Relaxed structures: Fm-3m Pt(111) on Pna21 LiB3O5(100)

11 cells of Pt(111) on 2 of LiB3O5(100), with [2-31] along [010]; the film is strained by +4.6% and −1.8% in the plane and −1.7% along its normal. The learned potential PET-MAD placed the film on the substrate, for up to three pairs of terminations. DFT then relaxed up to 6 Å on each side of the interface, with the rest of the substrate held and the rest of the film rigid, and the same atoms of each slab alone.

The interface (B60Li20O100Pt66), relaxed in r2SCAN+rVV10:
246
Lattice="0 7.3279 0 -10.336 0 0 0 0 50.4" pbc="T T F"
O -6.546 5.808 7.152
O -1.378 5.808 7.152
Li -8.003 4.88 7.377
Li -2.835 4.88 7.377
B -5.719 6.177 8.058
B -0.551 6.177 8.058
O -9.59 5.587 8.233
O -4.422 5.587 8.233
O -5.987 7.164 9.065
O -0.819 7.164 9.065
B -8.953 5.574 9.445
B -3.785 5.574 9.445
O -8.029 4.622 9.619
O -2.861 4.622 9.619
B -5.227 7.316 10.162
B -0.059 7.316 10.162
O -9.251 6.553 10.398
O -4.083 6.553 10.398
O -6.539 3.004 10.512
O -1.371 3.004 10.512
B -7.462 4.096 10.84
B -2.294 4.096 10.84
O -5.566 0.892 11.144
O -0.398 0.892 11.144
B -6.606 1.834 11.125
B -1.438 1.834 11.125
O -6.707 5.192 11.524
O -1.539 5.192 11.524
O -8.521 3.664 11.768
O -3.353 3.664 11.768
O -7.682 1.442 11.919
O -2.514 1.442 11.919
Li -7.874 6.777 11.851
Li -2.706 6.777 11.851
B -8.53 2.467 12.376
B -3.362 2.467 12.376
B -5.915 4.878 12.583
B -0.747 4.878 12.583
O -10.186 5.87 12.998
O -5.018 5.87 12.998
Li -5.172 0.508 13.239
Li -0.004 0.508 13.239
O -5.946 3.704 13.24
O -0.778 3.704 13.24
O -9.314 2.164 13.457
O -4.146 2.164 13.457
B -9.118 5.494 13.794
B -3.95 5.494 13.794
O -8.104 6.413 13.79
O -2.935 6.413 13.79
B -10.063 3.248 14.142
B -4.895 3.248 14.142
O -9.113 4.335 14.501
O -3.945 4.335 14.501
O -6.529 0.671 14.653
O -1.361 0.671 14.653
B -7.479 6.912 15.012
B -2.311 6.912 15.012
B -6.534 1.83 15.359
B -1.366 1.83 15.359
O -5.519 2.749 15.364
O -0.351 2.749 15.364
O -6.726 5.818 15.669
O -1.558 5.818 15.669
O -8.534 0.028 15.925
O -3.366 0.028 15.925
Li -7.76 4.154 15.946
Li -2.592 4.154 15.946
O -7.607 2.197 16.165
O -2.439 2.197 16.165
B -8.509 1.211 16.573
B -3.341 1.211 16.573
B -5.925 6.116 16.732
B -0.757 6.116 16.732
O -10.191 5.131 17.14
O -5.023 5.131 17.14
Li -5.176 3.174 17.359
Li -0.008 3.174 17.359
O -5.95 7.3 17.38
O -0.782 7.3 17.38
O -9.31 1.51 17.636
O -4.142 1.51 17.636
O -8.104 4.579 17.941
O -2.935 4.579 17.941
B -9.118 5.498 17.945
B -3.95 5.498 17.945
B -10.063 0.416 18.293
B -4.895 0.416 18.293
O -9.113 6.657 18.652
O -3.945 6.657 18.652
O -6.529 2.993 18.804
O -1.361 2.993 18.804
B -7.479 4.08 19.163
B -2.311 4.08 19.163
O -5.519 0.915 19.515
O -0.351 0.915 19.515
B -6.534 1.834 19.511
B -1.366 1.834 19.511
O -6.726 5.173 19.82
O -1.558 5.173 19.82
O -8.534 3.636 20.076
O -3.366 3.636 20.076
Li -7.76 6.838 20.097
Li -2.592 6.838 20.097
O -7.607 1.467 20.316
O -2.439 1.467 20.316
B -8.509 2.453 20.724
B -3.341 2.453 20.724
B -5.925 4.875 20.883
B -0.757 4.875 20.883
O -10.191 5.861 21.291
O -5.023 5.861 21.291
Li -5.176 0.49 21.51
Li -0.008 0.49 21.51
O -5.95 3.692 21.531
O -0.782 3.692 21.531
O -9.31 2.155 21.787
O -4.142 2.155 21.787
B -9.118 5.494 22.096
B -3.95 5.494 22.096
O -8.104 6.413 22.092
O -2.935 6.413 22.092
B -10.063 3.248 22.444
B -4.895 3.248 22.444
O -9.113 4.335 22.803
O -3.945 4.335 22.803
O -6.529 0.671 22.955
O -1.361 0.671 22.955
B -7.479 6.912 23.314
B -2.311 6.912 23.314
B -6.534 1.83 23.662
B -1.366 1.83 23.662
O -5.519 2.749 23.666
O -0.351 2.749 23.666
O -6.734 5.822 24.005
O -1.54 5.817 23.962
O -8.534 0.036 24.219
O -3.359 0.032 24.223
Li -7.768 4.172 24.216
Li -2.558 4.168 24.169
O -7.598 2.199 24.48
O -2.439 2.207 24.452
B -8.504 1.204 24.889
B -3.338 1.219 24.866
B -0.752 6.111 25.041
B -5.937 6.125 25.08
O -10.224 5.099 25.509
O -5.064 5.109 25.519
Li -0.083 3.125 25.614
O -0.768 7.31 25.644
Li -5.314 3.126 25.654
O -5.935 7.32 25.692
O -9.304 1.514 25.947
O -4.135 1.542 25.92
O -2.877 4.643 26.195
B -3.963 5.534 26.263
O -8.147 4.55 26.411
B -9.19 5.489 26.366
B -10.088 0.413 26.608
B -4.863 0.428 26.609
O -3.915 6.687 26.909
O -1.458 2.951 27.038
O -9.169 6.663 26.981
O -6.656 2.873 27.148
B -2.572 3.763 27.201
B -7.838 3.586 27.346
O -5.411 0.922 27.847
O -0.408 0.92 27.798
B -1.317 1.895 27.947
B -6.401 1.817 28.041
O -3.393 3.677 28.264
O -8.678 3.313 28.368
O -7.173 1.648 29.143
O -2.127 1.834 29.05
B -3.279 2.638 29.207
B -8.419 2.262 29.282
Li -5.114 0.646 29.877
Li -0.488 0.667 29.877
O -4.288 2.352 30.002
O -9.368 1.819 30.084
Pt -9.068 1.283 32.107
Pt -4.394 2.637 32.096
Pt -5.349 5.333 32.139
Pt -0.677 6.63 32.149
Pt -6.289 0.598 32.228
Pt -1.576 1.951 32.239
Pt -7.197 3.315 32.203
Pt -10.078 4.041 32.202
Pt -2.472 4.607 32.167
Pt -8.117 5.912 32.151
Pt -3.402 7.226 32.16
Pt -9.375 7.032 34.331
Pt -1.856 0.343 34.429
Pt -4.663 0.992 34.38
Pt -7.514 1.691 34.393
Pt -10.308 2.356 34.41
Pt -2.812 3.018 34.407
Pt -5.571 3.635 34.362
Pt -8.441 4.351 34.417
Pt -0.928 5.012 34.447
Pt -3.747 5.668 34.403
Pt -6.548 6.308 34.427
Pt -7.797 0.074 36.572
Pt -0.259 0.737 36.594
Pt -3.106 1.412 36.592
Pt -5.919 2.06 36.589
Pt -8.735 2.747 36.593
Pt -1.219 3.398 36.619
Pt -4.042 4.07 36.587
Pt -6.837 4.716 36.588
Pt -9.662 5.424 36.588
Pt -2.163 6.074 36.598
Pt -4.975 6.742 36.607
Pt -6.213 0.477 38.785
Pt -9.032 1.143 38.785
Pt -1.515 1.809 38.785
Pt -4.334 2.475 38.785
Pt -7.153 3.142 38.785
Pt -9.972 3.808 38.785
Pt -2.454 4.474 38.785
Pt -5.273 5.14 38.785
Pt -8.092 5.806 38.785
Pt -0.575 6.472 38.785
Pt -3.394 7.138 38.785
Pt -1.819 0.21 40.991
Pt -4.638 0.876 40.991
Pt -7.457 1.543 40.991
Pt -10.276 2.209 40.991
Pt -2.758 2.875 40.991
Pt -5.577 3.541 40.991
Pt -8.396 4.207 40.991
Pt -0.879 4.873 40.991
Pt -3.698 5.54 40.991
Pt -6.517 6.206 40.991
Pt -9.336 6.872 40.991
Pt -0.244 0.599 43.234
Pt -3.063 1.265 43.234
Pt -5.882 1.931 43.234
Pt -8.701 2.597 43.234
Pt -1.183 3.263 43.234
Pt -4.003 3.93 43.234
Pt -6.821 4.596 43.234
Pt -9.64 5.262 43.234
Pt -2.123 5.928 43.234
Pt -4.942 6.594 43.234
Pt -7.761 7.26 43.234

The strained slab of Fm-3m Pt(111) alone (Pt66), relaxed in r2SCAN+rVV10:
66
Lattice="0 7.3279 0 -10.336 0 0 0 0 25.6" pbc="T T F"
Pt -6.234 0.615 7.296
Pt -9.054 1.282 7.296
Pt -1.538 1.949 7.296
Pt -4.356 2.615 7.296
Pt -7.173 3.279 7.296
Pt -9.995 3.947 7.297
Pt -2.478 4.614 7.296
Pt -5.296 5.279 7.296
Pt -8.113 5.944 7.296
Pt -0.597 6.611 7.297
Pt -3.418 7.278 7.296
Pt -1.85 0.331 9.527
Pt -4.669 0.998 9.528
Pt -7.487 1.663 9.527
Pt -10.306 2.329 9.527
Pt -2.789 2.996 9.527
Pt -5.608 3.662 9.527
Pt -8.427 4.327 9.526
Pt -0.91 4.994 9.527
Pt -3.729 5.661 9.527
Pt -6.547 6.326 9.527
Pt -9.366 6.992 9.527
Pt -7.792 0.063 11.714
Pt -0.275 0.729 11.714
Pt -3.094 1.395 11.714
Pt -5.913 2.062 11.714
Pt -8.732 2.728 11.714
Pt -1.214 3.394 11.714
Pt -4.033 4.06 11.714
Pt -6.853 4.726 11.714
Pt -9.671 5.392 11.714
Pt -2.154 6.059 11.714
Pt -4.973 6.725 11.714
Pt -6.211 0.464 13.904
Pt -9.03 1.13 13.904
Pt -1.513 1.796 13.904
Pt -4.332 2.462 13.904
Pt -7.151 3.129 13.904
Pt -9.969 3.795 13.904
Pt -2.452 4.461 13.904
Pt -5.271 5.127 13.904
Pt -8.09 5.793 13.904
Pt -0.573 6.46 13.904
Pt -3.392 7.126 13.904
Pt -1.817 0.197 16.11
Pt -4.636 0.864 16.11
Pt -7.454 1.53 16.11
Pt -10.273 2.196 16.11
Pt -2.756 2.862 16.11
Pt -5.575 3.528 16.11
Pt -8.394 4.194 16.11
Pt -0.877 4.861 16.11
Pt -3.696 5.527 16.11
Pt -6.515 6.193 16.11
Pt -9.334 6.859 16.11
Pt -0.242 0.586 18.353
Pt -3.061 1.252 18.353
Pt -5.88 1.918 18.353
Pt -8.698 2.584 18.353
Pt -1.181 3.251 18.353
Pt -4 3.917 18.353
Pt -6.819 4.583 18.353
Pt -9.638 5.249 18.353
Pt -2.121 5.915 18.353
Pt -4.94 6.581 18.353
Pt -7.759 7.247 18.353

The interface (B60Li20O100Pt66), relaxed in r2SCAN+rVV10:
246
Lattice="0 7.3279 0 -10.336 0 0 0 0 48" pbc="T T F"
O -6.656 0.762 7.319
O -1.488 0.762 7.319
B -6.922 2.059 7.787
B -1.754 2.059 7.787
B -7.367 7.091 7.893
B -2.199 7.091 7.893
O -6.081 3.017 8.01
O -0.913 3.017 8.01
O -8.274 2.289 8.223
O -3.106 2.289 8.223
O -6.753 5.865 8.153
O -1.584 5.865 8.153
O -8.626 7.278 8.41
O -3.458 7.278 8.41
Li -7.58 4.109 8.545
Li -2.413 4.109 8.545
B -8.872 1.24 8.861
B -3.704 1.24 8.861
B -5.917 6.055 9.243
B -0.749 6.055 9.243
O -10.122 5.122 9.552
O -4.954 5.122 9.552
Li -5.272 3.164 9.675
Li -0.104 3.164 9.675
O -9.539 1.462 10.013
O -4.37 1.462 10.013
O -6.074 7.159 9.99
O -0.906 7.159 9.99
B -9.102 5.503 10.421
B -3.934 5.503 10.421
O -8.077 4.605 10.452
O -2.909 4.605 10.452
B -10.151 0.372 10.794
B -4.983 0.372 10.794
O -9.148 6.656 11.133
O -3.98 6.656 11.133
O -6.554 2.988 11.295
O -1.386 2.988 11.295
B -7.481 4.081 11.674
B -2.313 4.081 11.674
O -5.53 0.922 12.024
O -0.362 0.922 12.024
B -6.545 1.84 12.011
B -1.377 1.84 12.011
O -6.726 5.173 12.327
O -1.558 5.173 12.327
O -8.534 3.636 12.584
O -3.366 3.636 12.584
Li -7.76 6.838 12.605
Li -2.592 6.838 12.605
O -7.607 1.467 12.823
O -2.439 1.467 12.823
B -8.509 2.453 13.232
B -3.341 2.453 13.232
B -5.925 4.875 13.39
B -0.757 4.875 13.39
O -10.191 5.861 13.799
O -5.023 5.861 13.799
Li -5.176 0.49 14.017
Li -0.008 0.49 14.017
O -5.95 3.692 14.038
O -0.782 3.692 14.038
O -9.31 2.155 14.294
O -4.142 2.155 14.294
B -9.118 5.494 14.604
B -3.95 5.494 14.604
O -8.104 6.413 14.6
O -2.935 6.413 14.6
B -10.063 3.248 14.951
B -4.895 3.248 14.951
O -9.113 4.335 15.31
O -3.945 4.335 15.31
O -6.529 0.671 15.463
O -1.361 0.671 15.463
B -7.479 6.912 15.822
B -2.311 6.912 15.822
B -6.534 1.83 16.169
B -1.366 1.83 16.169
O -5.519 2.749 16.173
O -0.351 2.749 16.173
O -6.726 5.818 16.478
O -1.558 5.818 16.478
O -8.534 0.028 16.735
O -3.366 0.028 16.735
Li -7.76 4.154 16.756
Li -2.592 4.154 16.756
O -7.607 2.197 16.974
O -2.439 2.197 16.974
B -8.509 1.211 17.383
B -3.341 1.211 17.383
B -5.925 6.116 17.541
B -0.757 6.116 17.541
O -10.191 5.131 17.95
O -5.023 5.131 17.95
Li -5.176 3.174 18.168
Li -0.008 3.174 18.168
O -5.95 7.3 18.189
O -0.782 7.3 18.189
O -9.31 1.51 18.445
O -4.142 1.51 18.445
O -8.104 4.579 18.751
O -2.935 4.579 18.751
B -9.118 5.498 18.755
B -3.95 5.498 18.755
B -10.063 0.416 19.102
B -4.895 0.416 19.102
O -9.113 6.657 19.461
O -3.945 6.657 19.461
O -6.529 2.993 19.614
O -1.361 2.993 19.614
B -7.479 4.08 19.973
B -2.311 4.08 19.973
O -5.519 0.915 20.324
O -0.351 0.915 20.324
B -6.534 1.834 20.32
B -1.366 1.834 20.32
O -6.726 5.173 20.63
O -1.558 5.173 20.63
O -8.534 3.636 20.886
O -3.366 3.636 20.886
Li -7.76 6.838 20.907
Li -2.592 6.838 20.907
O -7.607 1.467 21.125
O -2.439 1.467 21.125
B -8.509 2.453 21.534
B -3.341 2.453 21.534
B -5.925 4.875 21.692
B -0.757 4.875 21.692
O -10.191 5.861 22.101
O -5.023 5.861 22.101
Li -5.176 0.49 22.319
Li -0.008 0.49 22.319
O -5.95 3.692 22.34
O -0.782 3.692 22.34
O -9.31 2.155 22.596
O -4.135 2.166 22.599
B -9.114 5.479 22.89
B -3.967 5.501 22.933
O -8.077 6.372 22.859
O -2.96 6.429 22.946
B -10.073 3.244 23.252
B -4.894 3.254 23.25
O -9.127 4.332 23.612
O -3.971 4.347 23.648
O -6.528 0.648 23.731
O -1.415 0.687 23.856
B -7.494 6.901 24.08
B -2.441 6.994 24.186
B -6.503 1.788 24.46
B -1.372 1.856 24.544
O -5.518 2.731 24.458
O -0.339 2.744 24.482
O -6.776 5.819 24.793
O -8.571 0.033 24.936
O -3.554 0.232 24.942
Li -7.767 4.112 25.009
O -1.859 5.919 25.008
O -7.517 2.12 25.346
Li -2.699 4.181 25.293
O -2.409 2.254 25.402
B -8.471 1.156 25.664
B -3.42 1.348 25.674
B -6.09 6.078 25.924
B -1.023 6.135 26.062
Li -10.03 3.173 26.399
O -0.273 5.043 26.44
O -5.305 5.054 26.437
O -6.053 7.314 26.524
Li -5.538 3.125 26.562
O -0.864 0.014 26.676
O -9.3 1.43 26.707
O -4.293 1.584 26.728
O -8.414 4.312 26.75
B -9.3 5.261 26.923
B -4.873 0.37 27.169
B -4.174 5.346 27.206
B -9.981 0.34 27.368
O -3.264 4.399 27.387
O -9.077 6.512 27.522
O -3.955 6.694 27.533
Pt -10.132 1.129 29.42
Pt -4.711 0.112 29.514
Pt -3.348 4.233 29.516
Pt -7.38 0.621 29.636
Pt -2.446 1.636 29.607
Pt -5.608 2.702 29.559
Pt -8.286 3.184 29.554
Pt -0.654 3.729 29.577
Pt -9.165 5.844 29.62
Pt -6.457 5.262 29.652
Pt -1.563 6.38 29.672
Pt -3.82 2.866 31.749
Pt -4.715 5.518 31.703
Pt -2.906 0.179 31.812
Pt -5.676 0.896 31.802
Pt -8.564 1.638 31.837
Pt -9.474 4.32 31.814
Pt -1.938 4.853 31.831
Pt -0.999 2.207 31.853
Pt -6.668 3.599 31.866
Pt -7.574 6.292 31.875
Pt -0.078 6.944 31.868
Pt -8.83 0.011 34.013
Pt -4.123 1.322 33.998
Pt -6.911 1.955 34.015
Pt -9.771 2.685 34.007
Pt -2.28 3.318 34.027
Pt -5.054 3.972 34.007
Pt -7.883 4.65 34.026
Pt -0.386 5.32 34.045
Pt -3.209 5.974 33.994
Pt -5.971 6.618 34.019
Pt -1.334 0.658 34.05
Pt -7.252 0.388 36.214
Pt -10.071 1.054 36.214
Pt -2.554 1.72 36.214
Pt -5.373 2.386 36.214
Pt -8.192 3.052 36.214
Pt -0.675 3.719 36.214
Pt -3.494 4.385 36.214
Pt -6.313 5.051 36.214
Pt -9.132 5.717 36.214
Pt -1.614 6.383 36.214
Pt -4.433 7.049 36.214
Pt -2.858 0.121 38.42
Pt -5.677 0.787 38.42
Pt -8.496 1.453 38.42
Pt -0.979 2.12 38.42
Pt -3.798 2.786 38.42
Pt -6.617 3.452 38.42
Pt -9.436 4.118 38.42
Pt -1.918 4.784 38.42
Pt -4.737 5.45 38.42
Pt -7.556 6.117 38.42
Pt -0.039 6.783 38.42
Pt -1.283 0.51 40.662
Pt -4.102 1.176 40.662
Pt -6.921 1.842 40.662
Pt -9.74 2.508 40.662
Pt -2.223 3.174 40.662
Pt -5.042 3.841 40.662
Pt -7.861 4.507 40.662
Pt -0.344 5.173 40.662
Pt -3.163 5.839 40.662
Pt -5.981 6.505 40.662
Pt -8.8 7.171 40.662
